Relaxed structures: R-3m As(0001) on C2/m TaAs2(20-1)

13 cells of As(0001) on 7 of TaAs2(20-1), with [7-5-20] along [102]; the film is strained by +1.4% and +0.2% in the plane and −1.6% along its normal. The learned potential PET-MAD placed the film on the substrate, for up to three pairs of terminations. DFT then relaxed up to 6 Å on each side of the interface, with the rest of the substrate held and the rest of the film rigid, and the same atoms of each slab alone.

The interface (As188Ta42), relaxed in r2SCAN+rVV10:
230
Lattice="0 13.6029 0 -11.9214 -6.8015 0 0 0 40.32" pbc="T T F"
As -8.514 -0.664 7.173
As -5.108 -0.665 7.173
As -1.702 -0.664 7.173
As -10.217 6.137 7.173
As -6.811 6.137 7.173
As -3.405 6.137 7.173
As 0.001 6.137 7.173
As -11.92 -4.424 7.377
As -8.514 -4.424 7.377
As -10.217 2.377 7.377
As -6.811 2.377 7.377
As -3.405 2.377 7.377
As -5.108 9.179 7.377
As -1.702 9.179 7.377
Ta -10.221 -2.541 8.059
Ta -6.815 -2.541 8.059
Ta -8.518 4.26 8.059
Ta -5.112 4.26 8.059
Ta -1.706 4.26 8.059
Ta -3.409 11.062 8.059
Ta -0.003 11.062 8.059
Ta -10.219 0.27 9.092
Ta -6.813 0.27 9.092
Ta -3.407 0.27 9.092
Ta 0 0.27 9.092
Ta -8.516 7.072 9.092
Ta -5.11 7.072 9.092
Ta -1.703 7.072 9.092
As -10.22 -4.592 9.695
As -8.517 2.209 9.695
As -5.111 2.209 9.695
As -1.705 2.209 9.695
As -6.814 9.011 9.695
As -3.408 9.011 9.695
As -0.002 9.011 9.695
As -8.514 -1.692 9.956
As -5.108 -1.692 9.956
As -10.217 5.11 9.956
As -6.811 5.11 9.956
As -3.405 5.11 9.956
As 0.001 5.11 9.956
As -1.702 11.911 9.956
As -10.218 0.003 11.818
As -6.812 0.003 11.818
As -3.406 0.003 11.818
As 0 0.003 11.818
As -8.515 6.805 11.818
As -5.109 6.805 11.818
As -1.703 6.805 11.818
As -10.218 -3.907 12.038
As -8.515 2.894 12.038
As -5.109 2.894 12.038
As -1.703 2.894 12.038
As -6.812 9.696 12.038
As -3.406 9.696 12.038
As 0 9.696 12.038
Ta -8.515 -1.956 12.638
Ta -5.109 -1.956 12.638
Ta -10.218 4.845 12.638
Ta -6.812 4.845 12.638
Ta -3.406 4.845 12.638
Ta 0 4.845 12.638
Ta -1.703 11.647 12.638
Ta -8.515 0.843 13.74
Ta -5.109 0.843 13.74
Ta -1.703 0.843 13.74
Ta -10.218 7.644 13.74
Ta -6.812 7.644 13.74
Ta -3.406 7.644 13.74
Ta 0 7.644 13.74
As -8.515 -4.008 14.341
As -10.218 2.794 14.341
As -6.812 2.794 14.341
As -3.406 2.794 14.341
As 0 2.794 14.341
As -5.109 9.595 14.341
As -1.703 9.595 14.341
As -10.214 -1.117 14.557
As -6.815 -1.118 14.563
As -3.409 -1.112 14.563
As -11.918 5.69 14.559
As -8.516 5.683 14.562
As -5.114 5.683 14.56
As -1.703 5.691 14.551
As -11.913 0.593 16.441
As -5.122 0.553 16.447
As -1.698 0.586 16.43
As -3.42 7.373 16.429
As -8.524 0.583 16.485
As -10.229 7.394 16.475
As -6.828 7.362 16.471
As -8.534 -3.365 16.733
As -6.822 3.428 16.729
As -10.252 3.454 16.726
As -3.372 3.464 16.672
As -0.008 3.47 16.698
As -5.096 10.236 16.719
As -1.688 10.279 16.673
Ta -1.706 5.426 17.232
Ta -10.223 -1.381 17.254
Ta -6.811 -1.4 17.277
Ta -3.403 -1.388 17.274
Ta -8.527 5.402 17.267
Ta -5.104 5.405 17.275
Ta -0.012 12.232 17.26
Ta -3.395 1.399 18.293
Ta -1.706 8.22 18.291
Ta -10.257 1.433 18.428
Ta -6.812 1.373 18.434
Ta -0.034 1.456 18.377
Ta -8.534 8.194 18.442
Ta -5.106 8.165 18.375
As -6.805 -3.501 19.018
As -8.52 3.326 19.045
As -5.109 3.309 19.004
As -3.451 10.105 19.047
As -10.254 -3.45 19.064
As -1.821 3.35 19.056
As -0.104 10.148 19.089
As -8.547 -0.565 19.158
As -5.09 -0.556 19.168
As -1.688 -0.463 19.185
As -6.835 6.203 19.158
As -10.252 6.274 19.17
As -3.346 6.296 19.15
As -0.017 6.305 19.155
As -9.782 -1.781 21.323
As -10.609 1.81 21.316
As -0.516 2.261 21.334
As -7.958 4.625 21.363
As -11.608 5.459 21.395
As -1.51 5.913 21.448
As -8.8 8.234 21.381
As -6.123 -2.64 21.482
As -7.003 1.017 21.463
As -4.296 3.56 21.499
As -5.224 7.325 21.523
As -2.445 9.794 21.488
As -3.381 -0.263 21.587
As -8.25 -3.266 22.646
As -10.056 3.9 22.612
As -0.771 8.004 22.614
As -10.882 -6.053 22.662
As -11.871 -2.49 22.672
As -9.107 0.364 22.68
As -2.643 1.841 22.674
As -6.438 3.105 22.705
As -3.724 5.707 22.783
As -7.326 6.789 22.759
As -4.589 9.385 22.773
As -5.551 -0.496 22.859
As -1.802 11.817 22.861
As -10.388 -3.817 25.026
As -3.96 -2.254 25.026
As -7.628 -1.208 25.04
As -11.303 -0.144 25.006
As -1.221 0.373 25.015
As -4.885 1.392 25.011
As -8.554 2.453 25.02
As -2.136 4.028 25.022
As -5.783 5.073 25.032
As -9.461 6.12 25.033
As -3.051 7.675 25.022
As -6.721 8.724 25.01
As -0.303 10.314 25.02
As -6.093 -2.772 26.295
As -9.761 -1.726 26.295
As -3.342 -0.157 26.295
As -7.01 0.89 26.295
As -10.678 1.936 26.295
As -0.591 2.459 26.295
As -4.259 3.506 26.295
As -7.927 4.552 26.295
As -11.595 5.598 26.295
As -1.508 6.122 26.295
As -5.176 7.168 26.295
As -8.844 8.214 26.295
As -2.425 9.784 26.295
As -10.984 -5.912 28.542
As -8.233 -3.296 28.542
As -11.901 -2.25 28.542
As -5.482 -0.68 28.542
As -9.15 0.366 28.542
As -2.731 1.936 28.542
As -6.399 2.982 28.542
As -10.067 4.028 28.542
As -3.648 5.598 28.542
As -7.316 6.644 28.542
As -0.897 8.214 28.542
As -4.565 9.26 28.542
As -1.814 11.876 28.542
As -10.37 -3.817 29.808
As -3.951 -2.248 29.808
As -7.619 -1.201 29.808
As -11.287 -0.155 29.808
As -1.2 0.368 29.808
As -4.868 1.415 29.808
As -8.536 2.461 29.808
As -2.117 4.031 29.808
As -5.785 5.077 29.808
As -9.453 6.123 29.808
As -3.034 7.693 29.808
As -6.702 8.739 29.808
As -0.282 10.309 29.808
As -6.078 -2.757 32.051
As -9.746 -1.71 32.051
As -3.327 -0.141 32.051
As -6.995 0.906 32.051
As -10.663 1.952 32.051
As -0.576 2.475 32.051
As -4.244 3.522 32.051
As -7.912 4.568 32.051
As -11.58 5.614 32.051
As -1.493 6.138 32.051
As -5.161 7.184 32.051
As -8.829 8.23 32.051
As -2.41 9.8 32.051
As -10.965 -5.893 33.331
As -8.214 -3.277 33.331
As -11.882 -2.231 33.331
As -5.463 -0.661 33.331
As -9.131 0.385 33.331
As -2.712 1.955 33.331
As -6.38 3.001 33.331
As -10.048 4.048 33.331
As -3.629 5.617 33.331
As -7.297 6.664 33.331
As -0.878 8.233 33.331
As -4.546 9.28 33.331
As -1.795 11.896 33.331

The strained slab of R-3m As(0001) alone (As104), relaxed in r2SCAN+rVV10:
104
Lattice="0 13.6029 0 -11.9214 -6.8015 0 0 0 25.6" pbc="T T F"
As -6.11 -2.782 6.883
As -9.781 -1.736 6.885
As -3.361 -0.166 6.882
As -7.027 0.88 6.882
As -10.695 1.928 6.884
As -0.607 2.448 6.884
As -4.276 3.496 6.883
As -7.943 4.543 6.885
As -11.612 5.589 6.886
As -1.527 6.112 6.884
As -5.193 7.158 6.882
As -8.862 8.208 6.882
As -2.439 9.772 6.883
As -10.995 -5.917 8.165
As -8.247 -3.299 8.165
As -11.918 -2.255 8.166
As -5.496 -0.685 8.166
As -9.163 0.362 8.165
As -2.746 1.931 8.164
As -6.412 2.976 8.165
As -10.08 4.024 8.165
As -3.663 5.593 8.164
As -7.33 6.644 8.164
As -0.909 8.208 8.166
As -4.577 9.256 8.165
As -1.828 11.873 8.162
As -10.379 -3.823 10.414
As -3.96 -2.253 10.415
As -7.63 -1.207 10.415
As -11.296 -0.161 10.414
As -1.21 0.363 10.414
As -4.877 1.409 10.415
As -8.546 2.456 10.415
As -2.126 4.024 10.414
As -5.796 5.071 10.414
As -9.461 6.117 10.414
As -3.043 7.687 10.415
As -6.711 8.734 10.415
As -0.292 10.303 10.413
As -6.096 -2.773 11.682
As -9.764 -1.726 11.682
As -3.345 -0.157 11.682
As -7.013 0.889 11.682
As -10.681 1.936 11.682
As -0.594 2.459 11.682
As -4.262 3.506 11.682
As -7.93 4.552 11.682
As -11.598 5.598 11.682
As -1.511 6.121 11.682
As -5.179 7.168 11.682
As -8.847 8.214 11.682
As -2.428 9.784 11.682
As -10.987 -5.912 13.93
As -8.236 -3.297 13.93
As -11.904 -2.25 13.93
As -5.485 -0.681 13.93
As -9.153 0.366 13.93
As -2.734 1.935 13.93
As -6.402 2.982 13.93
As -10.07 4.028 13.93
As -3.651 5.598 13.93
As -7.319 6.644 13.93
As -0.9 8.214 13.93
As -4.568 9.26 13.93
As -1.817 11.876 13.93
As -10.373 -3.818 15.195
As -3.953 -2.248 15.195
As -7.622 -1.202 15.195
As -11.29 -0.155 15.195
As -1.202 0.368 15.195
As -4.87 1.414 15.195
As -8.539 2.461 15.195
As -2.119 4.03 15.195
As -5.787 5.077 15.195
As -9.456 6.123 15.195
As -3.036 7.693 15.195
As -6.705 8.739 15.195
As -0.285 10.308 15.195
As -6.08 -2.757 17.439
As -9.749 -1.71 17.439
As -3.329 -0.141 17.439
As -6.998 0.905 17.439
As -10.666 1.952 17.439
As -0.578 2.475 17.439
As -4.247 3.521 17.439
As -7.915 4.568 17.439
As -11.583 5.614 17.439
As -1.495 6.137 17.439
As -5.163 7.184 17.439
As -8.832 8.23 17.439
As -2.412 9.8 17.439
As -10.968 -5.893 18.718
As -8.217 -3.277 18.718
As -11.885 -2.231 18.718
As -5.466 -0.661 18.718
As -9.134 0.385 18.718
As -2.715 1.955 18.718
As -6.383 3.001 18.718
As -10.051 4.047 18.718
As -3.632 5.617 18.718
As -7.3 6.663 18.718
As -0.88 8.233 18.718
As -4.549 9.279 18.718
As -1.798 11.895 18.718
